Relaxed structures from a DFT study of gaseous GeHEt3; name: triethylgermane

They can include metastable forms and fragments. An ion may have rearranged or come apart. Learned potentials proposed many of the starting structures.

The neutral form of GeHEt3 (6 C, 1 Ge and 16 H atoms, singlet), relaxed in ωB97X-D3(BJ):
23
pbc="F F F"
Ge -0.671 -0.104 -0.336
H -1.899 0.192 -1.234
C -1.847 0.985 2.105
C -1.267 -0.305 1.519
H -2.195 0.849 3.142
H -1.099 1.795 2.114
H -2.705 1.345 1.513
H -0.406 -0.649 2.118
H -2.01 -1.118 1.556
C 0.789 -1.623 -2.357
C 0.193 -1.75 -0.953
H 1.253 -2.564 -2.697
H 0.018 -1.35 -3.097
H 1.566 -0.842 -2.396
H 0.976 -2.018 -0.223
H -0.55 -2.563 -0.917
C 1.835 1.171 0.401
C 0.59 1.389 -0.464
H 2.377 0.258 0.103
H 1.571 1.056 1.465
H 2.544 2.012 0.327
H 0.068 2.314 -0.168
H 0.869 1.521 -1.522

The cation of GeHEt3 (6 C, 1 Ge and 16 H atoms, charge +1, doublet), relaxed in ωB97X-D3(BJ):
23
pbc="F F F"
Ge -0.824 -0.333 -0.292
H -1.862 0.265 -1.251
C -1.809 1.059 2.089
C -1.276 -0.283 1.582
H -2.178 0.96 3.121
H -1.026 1.833 2.1
H -2.645 1.427 1.474
H -0.411 -0.638 2.163
H -2.05 -1.07 1.673
C 0.82 -1.547 -2.39
C 0.239 -1.781 -0.994
H 1.284 -2.468 -2.772
H 0.044 -1.245 -3.111
H 1.602 -0.772 -2.384
H 1.014 -2.04 -0.255
H -0.471 -2.63 -1.003
C 1.814 1.122 0.419
C 0.64 1.403 -0.438
H 2.384 0.239 0.094
H 1.561 1.051 1.487
H 2.501 1.991 0.317
H -0.097 2.145 -0.099
H 0.747 1.312 -1.529
